Relaxed structures from a DFT study of these cases:
- SiH2I2 adsorbed on bare W(110)
- the reaction SiH2I2 → SiHI* + H* + I* (in which further bonds part too) on bare W(110)

They can include metastable forms and reference structures, such as a clean host or a free molecule. Learned potentials proposed many of the starting structures, and made any amorphous part.

A slab (H2I2SiW64), relaxed in r2SCAN+rVV10 with the first 32 atoms held:
69
Lattice="10.9511 0 0 -3.6504 10.3248 0 0 0 25" pbc="T T F"
W 0.913 1.291 6
W 3.65 1.291 6
W 6.388 1.291 6
W 9.126 1.291 6
W 0 3.872 6
W 2.738 3.872 6
W 5.476 3.872 6
W 8.213 3.872 6
W -0.913 6.453 6
W 1.825 6.453 6
W 4.563 6.453 6
W 7.301 6.453 6
W -1.825 9.034 6
W 0.913 9.034 6
W 3.65 9.034 6
W 6.388 9.034 6
W 0 0 8.235
W 2.738 0 8.235
W 5.476 0 8.235
W 8.213 0 8.235
W -0.913 2.581 8.235
W 1.825 2.581 8.235
W 4.563 2.581 8.235
W 7.301 2.581 8.235
W -1.825 5.162 8.235
W 0.913 5.162 8.235
W 3.65 5.162 8.235
W 6.388 5.162 8.235
W -2.738 7.744 8.235
W 0 7.744 8.235
W 2.738 7.744 8.235
W 5.476 7.744 8.235
W 0.905 1.293 10.48
W 3.638 1.272 10.452
W 6.381 1.294 10.483
W 9.114 1.299 10.486
W 0 3.872 10.474
W 2.744 3.866 10.483
W 5.475 3.872 10.463
W 8.207 3.878 10.483
W 1.837 6.445 10.487
W 4.571 6.449 10.483
W -0.905 6.451 10.48
W 7.314 6.471 10.451
W -1.825 9.034 10.487
W 0.917 9.027 10.48
W 3.65 9.034 10.474
W 6.383 9.041 10.48
W 10.948 0.002 12.647
W 4.532 2.537 12.643
W -0.906 2.583 12.643
W 1.798 2.575 12.629
W -1.798 5.168 12.629
W 0.906 5.16 12.642
W 6.42 5.207 12.643
W 0.002 7.742 12.647
W -2.732 7.751 12.628
W 2.737 7.75 12.642
W 5.472 7.771 12.629
W -0.918 10.317 12.629
W 1.829 10.297 12.629
W 4.563 10.318 12.642
W 7.329 2.562 12.727
W 3.623 5.181 12.727
H 4.501 2.492 14.494
Si 5.476 3.872 14.488
H 6.451 5.252 14.494
I 7.373 2.534 15.704
I 3.579 5.212 15.704

A slab (H2I2SiW64), relaxed in r2SCAN+rVV10 with the first 32 atoms held:
69
Lattice="10.9511 0 0 -3.6504 10.3248 0 0 0 25" pbc="T T F"
W 0.913 1.291 6
W 3.65 1.291 6
W 6.388 1.291 6
W 9.126 1.291 6
W 0 3.872 6
W 2.738 3.872 6
W 5.476 3.872 6
W 8.213 3.872 6
W -0.913 6.453 6
W 1.825 6.453 6
W 4.563 6.453 6
W 7.301 6.453 6
W -1.825 9.034 6
W 0.913 9.034 6
W 3.65 9.034 6
W 6.388 9.034 6
W 0 0 8.235
W 2.738 0 8.235
W 5.476 0 8.235
W 8.213 0 8.235
W -0.913 2.581 8.235
W 1.825 2.581 8.235
W 4.563 2.581 8.235
W 7.301 2.581 8.235
W -1.825 5.162 8.235
W 0.913 5.162 8.235
W 3.65 5.162 8.235
W 6.388 5.162 8.235
W -2.738 7.744 8.235
W 0 7.744 8.235
W 2.738 7.744 8.235
W 5.476 7.744 8.235
W 8.223 3.865 10.436
W 0.932 1.277 10.479
W 3.667 1.297 10.49
W 6.406 1.308 10.459
W 9.135 1.288 10.473
W 0.006 3.864 10.473
W 2.736 3.872 10.478
W 5.473 3.88 10.484
W -0.923 6.43 10.459
W 1.816 6.458 10.493
W 4.549 6.463 10.468
W 7.292 6.452 10.484
W -1.826 9.016 10.49
W 0.906 9.039 10.469
W 3.642 9.041 10.493
W 6.387 9.036 10.477
W -0.899 2.571 12.624
W 7.34 2.595 12.613
W 9.126 5.121 12.613
W 3.643 5.197 12.646
W 6.366 5.178 12.611
W 5.441 7.739 12.646
W 0.008 -0.001 12.658
W 2.71 0.02 12.74
W 5.528 0.028 12.68
W 1.829 2.574 12.658
W 4.523 2.635 12.669
W 0.964 5.113 12.655
W -0.01 7.684 12.681
W 2.726 7.752 12.706
W 8.149 7.764 12.668
W 4.626 10.293 12.656
Si 0.615 9.245 14.477
H -0.851 10.283 14.565
I 6.031 1.77 14.923
I -1.491 6.632 14.924
H 0.719 9.174 15.957

A slab (H2I2SiW64), relaxed in r2SCAN+rVV10 with the first 32 atoms held:
69
Lattice="10.9511 0 0 -3.6504 10.3248 0 0 0 25" pbc="T T F"
W 0.913 1.291 6
W 3.65 1.291 6
W 6.388 1.291 6
W 9.126 1.291 6
W 0 3.872 6
W 2.738 3.872 6
W 5.476 3.872 6
W 8.213 3.872 6
W -0.913 6.453 6
W 1.825 6.453 6
W 4.563 6.453 6
W 7.301 6.453 6
W -1.825 9.034 6
W 0.913 9.034 6
W 3.65 9.034 6
W 6.388 9.034 6
W 0 0 8.235
W 2.738 0 8.235
W 5.476 0 8.235
W 8.213 0 8.235
W -0.913 2.581 8.235
W 1.825 2.581 8.235
W 4.563 2.581 8.235
W 7.301 2.581 8.235
W -1.825 5.162 8.235
W 0.913 5.162 8.235
W 3.65 5.162 8.235
W 6.388 5.162 8.235
W -2.738 7.744 8.235
W 0 7.744 8.235
W 2.738 7.744 8.235
W 5.476 7.744 8.235
W 0.913 1.289 10.473
W 3.648 1.292 10.474
W 6.39 1.29 10.473
W 9.123 1.295 10.469
W -0.019 3.866 10.463
W 2.727 3.878 10.48
W 5.455 3.861 10.46
W 8.205 3.865 10.468
W -0.908 6.449 10.502
W 4.567 6.446 10.498
W 1.826 6.458 10.489
W 7.306 6.46 10.476
W -1.815 9.029 10.487
W 0.923 9.036 10.474
W 3.664 9.044 10.467
W 6.395 9.04 10.467
W 0.005 0.007 12.628
W 2.731 0.012 12.643
W 5.446 0.008 12.63
W 8.206 0.019 12.642
W -0.914 2.588 12.627
W 1.826 2.577 12.628
W 4.558 2.57 12.631
W 7.301 2.556 12.63
W 0.937 5.124 12.648
W -1.795 5.145 12.681
W 3.685 5.115 12.718
W 6.411 5.104 12.665
W -0.015 7.772 12.706
W 2.699 7.789 12.672
W 5.512 7.782 12.676
W 8.171 7.789 12.666
H 4.207 8.701 13.725
H 6.636 5.09 14.496
Si 5.387 6.21 14.658
I 2.166 6.159 14.947
I -1.606 6.86 14.993

A slab (H2I2SiW64), relaxed in r2SCAN+rVV10 with the first 32 atoms held:
69
Lattice="10.9511 0 0 -3.6504 10.3248 0 0 0 25" pbc="T T F"
W 0.913 1.291 6
W 3.65 1.291 6
W 6.388 1.291 6
W 9.126 1.291 6
W 0 3.872 6
W 2.738 3.872 6
W 5.476 3.872 6
W 8.213 3.872 6
W -0.913 6.453 6
W 1.825 6.453 6
W 4.563 6.453 6
W 7.301 6.453 6
W -1.825 9.034 6
W 0.913 9.034 6
W 3.65 9.034 6
W 6.388 9.034 6
W 0 0 8.235
W 2.738 0 8.235
W 5.476 0 8.235
W 8.213 0 8.235
W -0.913 2.581 8.235
W 1.825 2.581 8.235
W 4.563 2.581 8.235
W 7.301 2.581 8.235
W -1.825 5.162 8.235
W 0.913 5.162 8.235
W 3.65 5.162 8.235
W 6.388 5.162 8.235
W -2.738 7.744 8.235
W 0 7.744 8.235
W 2.738 7.744 8.235
W 5.476 7.744 8.235
W 0.899 9.02 10.447
W 0.929 1.301 10.459
W 3.664 1.276 10.481
W 6.401 1.289 10.471
W 9.137 1.289 10.489
W 0.004 3.876 10.471
W 2.751 3.861 10.486
W 5.478 3.866 10.505
W 8.217 3.898 10.451
W 1.827 6.444 10.472
W 4.562 6.434 10.461
W -0.918 6.462 10.482
W 7.304 6.466 10.476
W -1.838 9.041 10.489
W 3.646 9.037 10.48
W 6.378 9.044 10.486
W 2.727 0.006 12.638
W -0.895 2.583 12.632
W 1.835 2.572 12.626
W 7.367 2.608 12.649
W 0.908 5.147 12.635
W 9.103 5.141 12.633
W -0.013 7.737 12.617
W 2.734 7.728 12.611
W 5.448 7.743 12.622
W 0.025 0.033 12.661
W 4.599 2.583 12.736
W 3.598 5.191 12.662
W 6.408 5.153 12.682
W -2.716 7.717 12.662
W 1.801 10.281 12.68
W 8.194 0.026 12.772
H 5.168 0.109 14.469
Si 6.562 1.174 14.509
I 6.106 9.219 14.94
I 4.842 4.444 15.008
H 6.508 1.269 15.992

A slab (H2I2SiW64), relaxed in r2SCAN+rVV10 with the first 32 atoms held:
69
Lattice="10.9511 0 0 -3.6504 10.3248 0 0 0 25" pbc="T T F"
W 0.913 1.291 6
W 3.65 1.291 6
W 6.388 1.291 6
W 9.126 1.291 6
W 0 3.872 6
W 2.738 3.872 6
W 5.476 3.872 6
W 8.213 3.872 6
W -0.913 6.453 6
W 1.825 6.453 6
W 4.563 6.453 6
W 7.301 6.453 6
W -1.825 9.034 6
W 0.913 9.034 6
W 3.65 9.034 6
W 6.388 9.034 6
W 0 0 8.235
W 2.738 0 8.235
W 5.476 0 8.235
W 8.213 0 8.235
W -0.913 2.581 8.235
W 1.825 2.581 8.235
W 4.563 2.581 8.235
W 7.301 2.581 8.235
W -1.825 5.162 8.235
W 0.913 5.162 8.235
W 3.65 5.162 8.235
W 6.388 5.162 8.235
W -2.738 7.744 8.235
W 0 7.744 8.235
W 2.738 7.744 8.235
W 5.476 7.744 8.235
W 0.91 1.294 10.481
W 3.64 1.301 10.483
W 6.39 1.295 10.474
W 9.134 1.276 10.486
W 8.208 3.849 10.456
W -0.006 3.872 10.491
W 2.739 3.891 10.469
W 5.47 3.873 10.477
W 7.311 6.442 10.482
W -0.906 6.453 10.458
W 1.827 6.463 10.491
W 4.567 6.452 10.477
W -1.829 9.034 10.491
W 3.653 9.035 10.481
W 6.394 9.012 10.466
W 0.92 9.057 10.456
W 4.549 2.579 12.636
W 7.294 2.558 12.62
W 6.362 5.161 12.633
W 5.508 7.733 12.63
W 1.815 10.316 12.629
W 4.545 10.309 12.628
W 1.845 2.606 12.665
W 9.994 2.588 12.663
W 9.107 5.128 12.675
W 0.898 5.186 12.722
W 3.653 5.157 12.651
W 2.744 7.746 12.661
W -2.721 7.767 12.685
W 0.005 7.808 12.659
W -0.888 10.319 12.658
W 7.307 10.288 12.664
H 2.414 6.055 13.768
H 8.832 5.298 14.468
Si -0.777 6.39 14.501
I 0.455 1.616 14.931
I -0.764 6.431 16.953

A slab (H2I2SiW64), relaxed in r2SCAN+rVV10 with the first 32 atoms held:
69
Lattice="10.9511 0 0 -3.6504 10.3248 0 0 0 25" pbc="T T F"
W 0.913 1.291 6
W 3.65 1.291 6
W 6.388 1.291 6
W 9.126 1.291 6
W 0 3.872 6
W 2.738 3.872 6
W 5.476 3.872 6
W 8.213 3.872 6
W -0.913 6.453 6
W 1.825 6.453 6
W 4.563 6.453 6
W 7.301 6.453 6
W -1.825 9.034 6
W 0.913 9.034 6
W 3.65 9.034 6
W 6.388 9.034 6
W 0 0 8.235
W 2.738 0 8.235
W 5.476 0 8.235
W 8.213 0 8.235
W -0.913 2.581 8.235
W 1.825 2.581 8.235
W 4.563 2.581 8.235
W 7.301 2.581 8.235
W -1.825 5.162 8.235
W 0.913 5.162 8.235
W 3.65 5.162 8.235
W 6.388 5.162 8.235
W -2.738 7.744 8.235
W 0 7.744 8.235
W 2.738 7.744 8.235
W 5.476 7.744 8.235
W 4.574 6.469 10.446
W 0.905 1.277 10.469
W 3.646 1.295 10.505
W 6.375 1.298 10.481
W 9.116 1.292 10.489
W 0.007 3.862 10.493
W 2.736 3.873 10.462
W 5.475 3.872 10.491
W 8.226 3.879 10.457
W -0.898 6.442 10.476
W 1.836 6.448 10.482
W 7.309 6.453 10.479
W -1.831 9.032 10.483
W 0.901 9.023 10.454
W 3.637 9.048 10.482
W 6.367 9.032 10.468
W 9.986 2.613 12.639
W -1.812 5.156 12.644
W 6.412 5.175 12.626
W -2.723 7.727 12.626
W 0.009 7.721 12.635
W 2.726 7.765 12.622
W 5.478 7.759 12.613
W 1.803 2.551 12.721
W 4.519 2.607 12.701
W 7.302 2.614 12.665
W 0.908 5.151 12.721
W 3.699 5.213 12.669
W -0.873 10.26 12.663
W 1.799 10.304 12.664
W 4.598 10.315 12.655
W 7.265 10.321 12.658
Si 2.571 4.083 14.524
H 3.946 5.127 14.478
I 1.365 0.794 14.946
I 5.994 1.559 14.945
H 2.617 3.947 16.004

A slab (H2I2SiW64), relaxed in r2SCAN+rVV10 with the first 32 atoms held:
69
Lattice="10.9511 0 0 -3.6504 10.3248 0 0 0 25" pbc="T T F"
W 0.913 1.291 6
W 3.65 1.291 6
W 6.388 1.291 6
W 9.126 1.291 6
W 0 3.872 6
W 2.738 3.872 6
W 5.476 3.872 6
W 8.213 3.872 6
W -0.913 6.453 6
W 1.825 6.453 6
W 4.563 6.453 6
W 7.301 6.453 6
W -1.825 9.034 6
W 0.913 9.034 6
W 3.65 9.034 6
W 6.388 9.034 6
W 0 0 8.235
W 2.738 0 8.235
W 5.476 0 8.235
W 8.213 0 8.235
W -0.913 2.581 8.235
W 1.825 2.581 8.235
W 4.563 2.581 8.235
W 7.301 2.581 8.235
W -1.825 5.162 8.235
W 0.913 5.162 8.235
W 3.65 5.162 8.235
W 6.388 5.162 8.235
W -2.738 7.744 8.235
W 0 7.744 8.235
W 2.738 7.744 8.235
W 5.476 7.744 8.235
W 0.906 1.272 10.46
W 3.649 1.288 10.481
W 6.38 1.295 10.472
W 9.119 1.302 10.477
W -0.003 3.87 10.487
W 2.727 3.859 10.475
W 5.466 3.88 10.5
W 8.2 3.882 10.473
W -0.91 6.45 10.472
W 1.831 6.44 10.5
W 4.563 6.453 10.455
W 7.297 6.458 10.481
W -1.813 9.027 10.476
W 0.926 9.02 10.483
W 3.657 9.032 10.482
W 6.402 9.051 10.451
W 0.004 0.017 12.609
W 2.73 0.017 12.628
W 8.205 0.019 12.629
W 1.815 2.541 12.648
W 7.276 2.586 12.646
W 10.013 2.59 12.623
W 9.1 5.168 12.639
W -2.702 7.745 12.632
W 4.6 2.526 12.656
W 3.649 5.141 12.729
W 6.378 5.14 12.691
W 0.849 5.189 12.676
W 0.016 7.741 12.672
W 2.773 7.749 12.713
W 5.519 7.796 12.654
W 1.831 10.315 12.672
H 1.467 8.644 13.787
Si 4.514 6.607 14.518
H 5.82 7.726 14.454
I 2.16 4.06 14.927
I 4.506 6.596 16.97

A slab (H2I2SiW64), relaxed in r2SCAN+rVV10 with the first 32 atoms held:
69
Lattice="10.9511 0 0 -3.6504 10.3248 0 0 0 25" pbc="T T F"
W 0.913 1.291 6
W 3.65 1.291 6
W 6.388 1.291 6
W 9.126 1.291 6
W 0 3.872 6
W 2.738 3.872 6
W 5.476 3.872 6
W 8.213 3.872 6
W -0.913 6.453 6
W 1.825 6.453 6
W 4.563 6.453 6
W 7.301 6.453 6
W -1.825 9.034 6
W 0.913 9.034 6
W 3.65 9.034 6
W 6.388 9.034 6
W 0 0 8.235
W 2.738 0 8.235
W 5.476 0 8.235
W 8.213 0 8.235
W -0.913 2.581 8.235
W 1.825 2.581 8.235
W 4.563 2.581 8.235
W 7.301 2.581 8.235
W -1.825 5.162 8.235
W 0.913 5.162 8.235
W 3.65 5.162 8.235
W 6.388 5.162 8.235
W -2.738 7.744 8.235
W 0 7.744 8.235
W 2.738 7.744 8.235
W 5.476 7.744 8.235
W 7.314 6.467 10.448
W 0.907 1.285 10.48
W 3.634 1.275 10.457
W 6.377 1.299 10.477
W 9.119 1.294 10.482
W -0.007 3.857 10.455
W 2.748 3.882 10.479
W 5.473 3.886 10.466
W 8.212 3.873 10.485
W -0.9 6.449 10.478
W 1.838 6.446 10.487
W 4.559 6.459 10.494
W -1.821 9.035 10.49
W 0.916 9.029 10.488
W 6.377 9.03 10.464
W 3.652 9.053 10.456
W 8.196 0.03 12.629
W 1.786 2.582 12.633
W 9.999 2.613 12.636
W 0.904 5.123 12.648
W -1.814 5.163 12.641
W 8.213 7.719 12.622
W 5.479 7.762 12.626
W 1.832 10.312 12.642
W 4.538 2.545 12.659
W 7.307 2.61 12.694
W 6.414 5.216 12.659
W -0.04 7.754 12.668
W 2.76 7.775 12.654
W -0.883 10.278 12.662
W 7.263 10.319 12.667
W 3.702 5.151 12.758
H 4.669 2.343 14.458
Si 5.432 3.914 14.507
I 1.403 0.942 14.947
I 2.123 6.24 14.933
H 5.454 3.892 15.994

A slab (H2I2SiW64), relaxed in r2SCAN+rVV10 with the first 32 atoms held:
69
Lattice="10.9511 0 0 -3.6504 10.3248 0 0 0 25" pbc="T T F"
W 0.913 1.291 6
W 3.65 1.291 6
W 6.388 1.291 6
W 9.126 1.291 6
W 0 3.872 6
W 2.738 3.872 6
W 5.476 3.872 6
W 8.213 3.872 6
W -0.913 6.453 6
W 1.825 6.453 6
W 4.563 6.453 6
W 7.301 6.453 6
W -1.825 9.034 6
W 0.913 9.034 6
W 3.65 9.034 6
W 6.388 9.034 6
W 0 0 8.235
W 2.738 0 8.235
W 5.476 0 8.235
W 8.213 0 8.235
W -0.913 2.581 8.235
W 1.825 2.581 8.235
W 4.563 2.581 8.235
W 7.301 2.581 8.235
W -1.825 5.162 8.235
W 0.913 5.162 8.235
W 3.65 5.162 8.235
W 6.388 5.162 8.235
W -2.738 7.744 8.235
W 0 7.744 8.235
W 2.738 7.744 8.235
W 5.476 7.744 8.235
W 0.901 1.27 10.444
W 4.587 6.469 10.443
W 3.634 1.294 10.484
W 6.368 1.304 10.49
W 9.114 1.29 10.472
W -0.002 3.868 10.482
W 2.736 3.872 10.486
W 5.47 3.876 10.507
W 8.194 3.864 10.461
W -0.9 6.444 10.485
W 1.822 6.457 10.487
W 7.316 6.46 10.477
W -1.814 9.022 10.486
W 0.921 9.05 10.458
W 3.655 9.043 10.468
W 6.4 9.027 10.478
W 5.468 0 12.632
W 10.007 2.579 12.628
W -1.807 5.13 12.619
W 3.666 5.257 12.636
W 5.477 7.726 12.623
W 2.741 7.765 12.629
W -3.633 10.305 12.633
W -0.878 10.309 12.631
W 4.548 10.323 12.631
W 1.779 2.521 12.677
W 7.333 2.542 12.658
W 6.372 5.182 12.681
W 0.035 7.763 12.662
W 8.195 7.767 12.664
W 4.501 2.598 12.788
W 0.961 5.142 12.763
H 0.337 1.658 13.731
Si 2.689 3.924 14.465
I -0.625 6.226 14.937
I 6.23 3.464 15.01
H 2.724 3.953 15.956
